Relaxed structures from a DFT study of these cases:
- rock-salt MgO with 6 Be for Mg in 16 formula units; one quasi-random cell, stress-free
- wurtzite MgO with 6 Be for Mg in 16 formula units; one quasi-random cell, stress-free
- wurtzite BeO; stress-free

They can include metastable forms, forms that only their symmetry keeps from distorting, and reference structures, such as a clean host or a free molecule. Many lattices were held, and may come from another functional. Learned potentials proposed many of the starting structures, and made any amorphous part.

A crystal, started in the rock salt structure (6 Be, 10 Mg and 16 O atoms), relaxed in PBEsol with the lattice free:
32
Lattice="4.0319 4.4511 4.3486 3.9678 4.4413 -4.2745 -4.0026 4.4118 -4.3388" pbc="T T T"
Mg 1.957 8.53 -6.254
Be -0.955 4.908 -4.724
Be 3.67 8.124 -4.598
Mg -3.802 4.624 -4.257
O 2.136 4.651 -4.265
O -0.531 6.374 -4.298
Mg 1.494 6.462 -4.308
O 2.11 8.342 -4.15
O 3.933 11.337 -4.214
O -1.937 4.153 -3.906
Be 1.933 8.315 -2.5
Mg 3.72 10.849 -2.27
Mg 1.861 4.419 -2.121
O 1.885 6.64 -2.12
Mg 3.972 6.811 -2.076
O 5.998 7.099 -2.036
O 0.441 9.017 -2.042
O 5.716 10.952 -2.003
O 3.974 4.631 -1.918
Mg -0.093 6.456 -1.876
O 3.386 8.849 -1.837
O -0.072 4.495 -1.62
Be 3.711 4.832 -0.392
Mg 5.965 7.156 -0.013
O 4.091 6.278 0.136
O 0.449 2.407 0.22
O 2.311 4.404 0.17
Mg 1.945 6.648 0.191
Be 2.053 2.781 0.505
Be 4.667 6.012 1.653
O 5.839 6.913 1.944
Mg 2.352 4.645 2.26

A crystal, started in the rock salt structure (6 Be, 10 Mg and 16 O atoms), relaxed in r2SCAN+rVV10 with the lattice free:
32
Lattice="4.0151 4.39 4.3258 3.9538 4.3769 -4.251 -4.0013 4.3617 -4.3125" pbc="T T T"
Mg 1.943 8.449 -6.22
Be -0.944 4.852 -4.691
O -0.52 6.313 -4.27
Mg 1.501 6.386 -4.28
Mg -3.809 4.565 -4.239
O 2.115 4.57 -4.244
O 3.913 11.18 -4.183
O 2.109 8.262 -4.127
O -1.945 4.121 -3.891
Be 1.939 8.218 -2.488
Mg 3.707 10.753 -2.229
Mg 1.838 4.361 -2.133
O 1.885 6.548 -2.114
Mg 3.954 6.715 -2.051
O 5.971 6.963 -2.018
O 0.405 8.879 -2.032
O 5.702 10.817 -1.981
O 3.944 4.526 -1.902
Mg -0.087 6.405 -1.873
O 3.39 8.74 -1.819
O -0.076 4.443 -1.632
Be 3.665 4.755 -0.391
Be -0.297 3.648 -0.334
Mg 5.953 7.013 -0.008
O 4.064 6.19 0.129
O 0.429 2.368 0.219
O 2.273 4.352 0.178
Mg 1.93 6.558 0.205
Be 2.034 2.733 0.502
Be 4.633 5.921 1.648
O 5.812 6.797 1.94
Mg 2.308 4.573 2.26

A crystal, started in the rock salt structure (6 Be, 10 Mg and 16 O atoms), relaxed in LDA with the lattice free:
32
Lattice="3.956 4.2309 4.3061 3.9196 4.1917 -4.2267 -3.9849 4.2156 -4.2654" pbc="T T T"
O 1.724 6.248 -6.232
Mg 1.93 8.284 -6.2
Be -0.834 4.708 -4.63
O 2.033 4.311 -4.24
O -0.46 6.181 -4.209
Mg 1.614 6.209 -4.236
O 2.157 8.129 -4.073
O 3.885 10.754 -4.128
O -1.946 4.055 -3.907
Be 1.984 7.985 -2.457
Mg 1.773 4.18 -2.207
O 1.911 6.326 -2.144
Mg 3.677 10.553 -2.125
Mg 3.881 6.349 -2.005
O 5.87 6.507 -2.006
O 0.359 8.443 -2.045
Mg -0.052 6.334 -1.904
Mg 5.766 8.537 -1.931
O 3.84 4.231 -1.827
O 3.515 8.433 -1.765
O -0.064 4.343 -1.672
Be -0.244 3.625 -0.331
Be 3.54 4.449 -0.299
Mg 0.162 0.178 -0.057
Mg 5.928 6.512 0.014
O 3.962 5.909 0.143
O 0.344 2.251 0.213
O 2.106 4.171 0.253
Mg 1.911 6.324 0.258
Be 1.965 2.56 0.511
Be 4.472 5.663 1.664
O 5.724 6.449 1.967

A crystal, started in the wurtzite structure (6 Be, 10 Mg and 16 O atoms), loosely relaxed in PBEsol with the lattice free:
32
Lattice="6.3186 -0.0844 0.0291 -0.0558 5.3866 4.627 0.0906 -5.3906 4.6331" pbc="T T T"
Mg 3.129 -1.851 1.86
Mg 0.063 -1.732 2.127
Be 1.526 0.829 2.067
Mg 4.783 0.778 2.1
O 1.648 -0.73 2.486
O 4.708 -1.063 2.622
O 2.994 1.549 2.602
O 0.203 1.641 2.595
Be 4.782 4.375 4.228
Be 0.105 -3.629 4.289
Be 3.225 1.694 4.337
Mg 1.698 -0.844 4.433
Mg 0.085 1.84 4.52
Mg 3.13 -3.713 4.568
Mg 4.723 -1.029 4.574
O 3.437 3.399 4.562
O 4.94 -4.657 4.673
O 6.272 3.733 4.743
O 0.079 -2.024 4.758
O 4.626 0.937 4.864
O 1.384 -4.539 4.973
O 1.803 1.036 5.061
O 3.117 -1.888 5.151
Mg 0.166 -1.882 6.731
Be 1.674 0.98 6.718
Mg 4.703 0.893 6.898
Mg 3.13 -1.846 7.136
O 4.887 -1.003 7.213
O 0.207 1.74 7.194
O 1.56 -0.61 7.329
O 2.98 1.742 7.264
Be 1.104 -0.508 8.84

A crystal, started in the wurtzite structure (6 Be, 10 Mg and 16 O atoms), loosely relaxed in PBEsol with the lattice free:
32
Lattice="6.3667 0.0791 -0.0447 0.041 5.3281 4.6607 -0.0965 -5.3809 4.7352" pbc="T T T"
Mg 3.025 -1.754 1.793
Mg 0.035 -1.703 1.92
Be 1.606 0.802 2.065
Mg 4.721 0.881 2.306
O 0.166 1.657 2.408
O 4.69 -1.042 2.476
O 2.929 1.649 2.547
O 1.557 -0.727 2.572
Be 3.017 1.733 4.205
Be 1.577 4.605 4.22
Mg 4.733 -1.04 4.426
Mg 3.065 -3.699 4.518
Mg 1.639 -0.986 4.51
O 4.611 1.035 4.533
Mg 0.134 1.778 4.517
O 2.83 3.471 4.507
O 0.104 3.821 4.54
O 4.942 -4.435 4.943
O 1.861 0.896 4.941
O 0.03 -2.067 5.014
O 1.394 -4.62 5.104
O 3.196 -1.887 5.163
Be 0.01 -3.694 5.262
Be 1.617 0.979 6.608
Mg 4.683 1.089 6.576
O 0.137 1.715 6.597
Mg 0.044 -1.741 6.99
Mg 3.098 -1.724 7.152
O 2.953 1.774 7.218
O 1.533 -0.532 7.314
O 4.768 -0.694 7.37
Be 5.237 -0.454 8.845

A crystal, started in the wurtzite structure (6 Be, 10 Mg and 16 O atoms), relaxed in PBEsol with the lattice free:
32
Lattice="6.3172 0.0895 -0.0055 0.0742 5.3343 4.6551 -0.0809 -5.3649 4.6996" pbc="T T T"
Mg 3.037 -1.777 1.859
Mg 0.058 -1.759 2.14
Be 1.525 0.815 2.056
Mg 4.762 0.9 2.112
O 4.65 -0.974 2.543
O 1.589 -0.709 2.589
O 0.172 1.604 2.583
O 2.953 1.602 2.621
Be 5.312 4.792 4.188
Be 2.994 1.755 4.337
Be 1.558 4.541 4.304
Be 0.06 -3.665 4.362
Mg 1.65 -0.873 4.525
Mg 4.676 -0.915 4.492
Mg 0.042 1.804 4.502
Mg 3.011 -3.646 4.58
O 2.847 3.457 4.577
O 4.885 -4.437 4.763
O 0.045 -2.039 4.829
O 4.556 1.091 4.842
O 0.111 3.763 4.772
O 1.348 -4.6 5.035
O 1.715 0.988 5.114
O 3.164 -1.835 5.202
Mg 0.108 -1.892 6.799
Be 1.622 0.937 6.786
Mg 4.689 1.016 6.852
Mg 3.108 -1.769 7.199
O 1.508 -0.629 7.342
O 0.181 1.675 7.296
O 2.947 1.76 7.302
O 4.831 -0.856 7.396

A crystal, started in the wurtzite structure (6 Be, 10 Mg and 16 O atoms), loosely relaxed in r2SCAN+rVV10 with the lattice free:
32
Lattice="6.2962 0.0873 -0.0063 0.0718 5.3161 4.6287 -0.0797 -5.3464 4.6729" pbc="T T T"
Mg 3.028 -1.771 1.856
Be 1.517 0.81 2.046
Mg 0.054 -1.752 2.127
Mg 4.747 0.895 2.102
O 4.635 -0.97 2.53
O 1.581 -0.71 2.575
O 0.169 1.6 2.572
O 2.951 1.599 2.598
Be 5.287 4.77 4.164
Be 0.062 -3.648 4.335
Be 2.985 1.748 4.309
Be 1.555 4.527 4.276
Mg 1.64 -0.872 4.504
Mg 4.661 -0.91 4.47
Mg 0.039 1.797 4.484
Mg 3.006 -3.635 4.561
O 2.844 3.45 4.554
O 4.864 -4.429 4.738
O 0.105 3.747 4.744
O 0.042 -2.028 4.804
O 4.547 1.081 4.818
O 1.346 -4.581 5
O 1.71 0.984 5.076
O 3.152 -1.826 5.165
Be 1.62 0.933 6.743
Mg 0.102 -1.886 6.765
Mg 4.671 1.011 6.816
Mg 3.097 -1.764 7.154
O 0.174 1.673 7.245
O 4.812 -0.854 7.349
O 1.503 -0.634 7.291
O 2.938 1.753 7.263

A crystal, started in the wurtzite structure (6 Be, 10 Mg and 16 O atoms), loosely relaxed in LDA with the lattice free:
32
Lattice="6.2651 0.0899 -0.0051 0.0748 5.2904 4.5827 -0.081 -5.3204 4.6261" pbc="T T T"
Mg 3.013 -1.763 1.838
Be 1.51 0.809 2.021
Mg 0.06 -1.744 2.118
Mg 4.726 0.895 2.089
O 4.613 -0.964 2.502
O 1.579 -0.7 2.549
O 0.174 1.588 2.547
O 2.929 1.591 2.563
Be 5.262 4.748 4.127
Be 1.545 4.505 4.235
Be 0.058 -3.638 4.289
Be 2.972 1.74 4.263
Mg 4.64 -0.902 4.434
Mg 2.985 -3.618 4.529
Mg 1.635 -0.864 4.466
Mg 0.042 1.788 4.45
O 2.828 3.432 4.501
O 4.844 -4.398 4.684
O 0.045 -2.024 4.745
O 0.114 3.731 4.694
O 4.516 1.086 4.761
O 1.329 -4.563 4.95
O 1.71 0.985 5.027
O 3.139 -1.817 5.117
Mg 0.107 -1.881 6.7
Be 1.612 0.93 6.676
Mg 4.646 1.013 6.755
Mg 3.083 -1.753 7.087
O 1.495 -0.624 7.215
O 0.178 1.658 7.166
O 2.919 1.746 7.195
O 4.79 -0.848 7.27
